Relaxed surfaces of GeTeGa2 (P-4m2)

Miller indices refer to the conventional cell with roughly a = 4.2 Å, c = 5.9 Å. A slab's termination, or an adsorbate's site, needn't be the most stable one. Unless it was free, the lattice is the bulk crystal's, which may come from another functional.

A (112) slab (14 Ga, 7 Ge and 7 Te atoms), relaxed in r2SCAN+rVV10:
28
Lattice="5.9454 0 0 0 8.3816 0 0 0 27.1837" pbc="T T F"
Ge 3.176 6.145 6.873
Te 3.001 2.092 7.181
Ga 1.987 8.082 7.718
Ga 1.696 4.424 7.824
Ga 4.333 6.057 9.091
Ge 5.842 4.164 9.417
Te 5.844 8.332 9.397
Ga 4.351 2.24 9.518
Ga 1.405 3.987 11.338
Ge 2.89 2.049 11.474
Te 2.908 6.248 11.477
Ga 1.401 0.122 11.684
Ga 4.363 1.865 13.41
Te 5.854 4.138 13.592
Ge 5.851 8.328 13.592
Ga 4.363 6.41 13.773
Ga 1.401 8.153 15.499
Te 2.908 2.027 15.707
Ge 2.89 6.227 15.71
Ga 1.405 4.288 15.845
Ga 4.351 6.036 17.666
Ge 5.842 4.112 17.766
Te 5.844 8.325 17.787
Ga 4.333 2.218 18.092
Ga 1.696 3.852 19.359
Ga 1.987 0.193 19.466
Te 3.001 6.183 20.003
Ge 3.176 2.13 20.311

A (113) slab (28 Ga, 14 Ge and 14 Te atoms), relaxed in r2SCAN+rVV10 with the first 22 atoms held:
56
Lattice="11.1028 0 0 -3.1837 11.4567 0 0 0 25.7521" pbc="T T F"
Ga 7.225 0.465 11.031
Ga 5.633 6.193 11.031
Ge 7.879 5.275 11.234
Ge 6.287 11.003 11.234
Ga -0.182 1.492 11.438
Ga -1.774 7.22 11.438
Te 2.328 0.647 12.055
Te 0.736 6.375 12.055
Ga 4.041 2.666 12.672
Ga 2.449 8.394 12.672
Ge 6.287 1.747 12.876
Ge 4.695 7.476 12.876
Ga 7.737 3.693 13.08
Ga 6.145 9.421 13.08
Te 10.247 2.847 13.697
Te 8.655 8.576 13.697
Ga 0.858 4.866 14.314
Ga -0.734 10.595 14.314
Ge 3.103 3.948 14.518
Ge 1.512 9.676 14.518
Ga 6.145 0.165 14.722
Ga 4.553 5.893 14.722
Te 7.031 11.146 7.015
Ge 3.172 0.572 7.526
Ge 1.615 6.31 7.524
Ga 0.877 1.296 8.018
Ga -0.241 7.598 8.334
Te 7.12 1.812 8.641
Te 5.566 7.562 8.665
Ga 2.973 7.933 8.723
Ga 4.495 2.176 8.755
Ga 7.024 9.799 9.228
Ge -0.031 3.03 9.5
Ge -1.799 8.859 9.627
Ga 8.733 3.662 9.65
Ga 1.336 5.055 9.712
Ga -0.248 10.793 9.669
Te 3.862 4.2 10.425
Te 2.294 9.909 10.398
Te 7.105 5.109 15.306
Te 5.489 10.792 15.376
Ga 10.392 1.389 16.046
Ga 3.196 2.125 16.102
Ge 0.04 6.293 16.12
Ga 8.826 7.164 16.074
Ge 1.515 0.376 16.254
Ga 1.522 8.257 16.518
Ga 7.542 3.076 16.976
Ga 5.988 8.713 17.045
Te 5.539 1.368 17.13
Te 3.907 7.086 17.083
Ga -0.651 4.408 17.409
Ga -1.537 9.881 17.731
Ge 9.507 2.359 18.221
Ge 7.989 8.062 18.234
Te 0.827 9.476 18.704

A (001) slab (12 Ga, 6 Ge and 6 Te atoms), relaxed in r2SCAN+rVV10:
24
Lattice="5.9454 0 0 0 5.9454 0 0 0 31.9836" pbc="T T F"
Te 2.973 0 7.005
Ga 4.196 1.223 8.91
Ga 1.749 4.722 8.91
Ge 0 0 10.065
Ge 2.973 2.973 10.065
Ga 1.467 1.506 11.308
Ga 4.479 4.44 11.308
Te 2.973 0 13.035
Te 0 2.973 13.041
Ga 4.45 1.477 14.76
Ga 1.496 4.468 14.76
Ge 0 0 15.992
Ge 2.973 2.973 15.992
Ga 1.477 1.496 17.223
Ga 4.468 4.45 17.223
Te 2.973 0 18.942
Te 0 2.973 18.949
Ga 4.44 1.467 20.675
Ga 1.506 4.479 20.675
Ge 0 0 21.919
Ge 2.973 2.973 21.919
Ga 1.223 1.749 23.074
Ga 4.722 4.196 23.074
Te 0 2.973 24.979

A (101) slab (20 Ga, 10 Ge and 10 Te atoms), relaxed in r2SCAN+rVV10 with the first 20 atoms held:
40
Lattice="7.251 0 0 0 8.4081 0 0 0 31.3866" pbc="T T F"
Ge 7.19 0 12.981
Te 3.564 2.102 12.981
Ge 7.19 4.204 12.981
Te 3.564 6.306 12.981
Ga 0.94 2.102 13.693
Ga 0.94 6.306 13.693
Ga 4.969 0 13.981
Ga 4.969 4.204 13.981
Ge 4.752 0 16.406
Te 1.127 2.102 16.406
Ge 4.752 4.204 16.406
Te 1.127 6.306 16.406
Ga 5.754 2.102 17.119
Ga 5.754 6.306 17.119
Ga 2.532 0 17.406
Ga 2.532 4.204 17.406
Ge 2.315 0 19.831
Te 5.94 2.102 19.831
Ge 2.315 4.204 19.831
Te 5.94 6.306 19.831
Ga 0.337 0 7.492
Ge 2.367 0 9.246
Te 6.094 2.078 9.405
Te 6.094 6.33 9.405
Ge 2.46 4.204 10.118
Ga 3.489 1.962 10.175
Ga 3.489 6.446 10.175
Ga 0.042 4.204 10.539
Ga 0.257 0 10.59
Ga 3.316 2.099 20.568
Ga 3.316 6.309 20.568
Ga 0.085 4.204 20.789
Ga 0.123 0 20.946
Te 3.562 1.932 23.306
Ge 7.207 4.204 23.284
Te 3.562 6.476 23.306
Ge 6.686 0 23.361
Ga 0.878 1.955 23.421
Ga 4.803 4.204 23.369
Ga 0.878 6.453 23.421
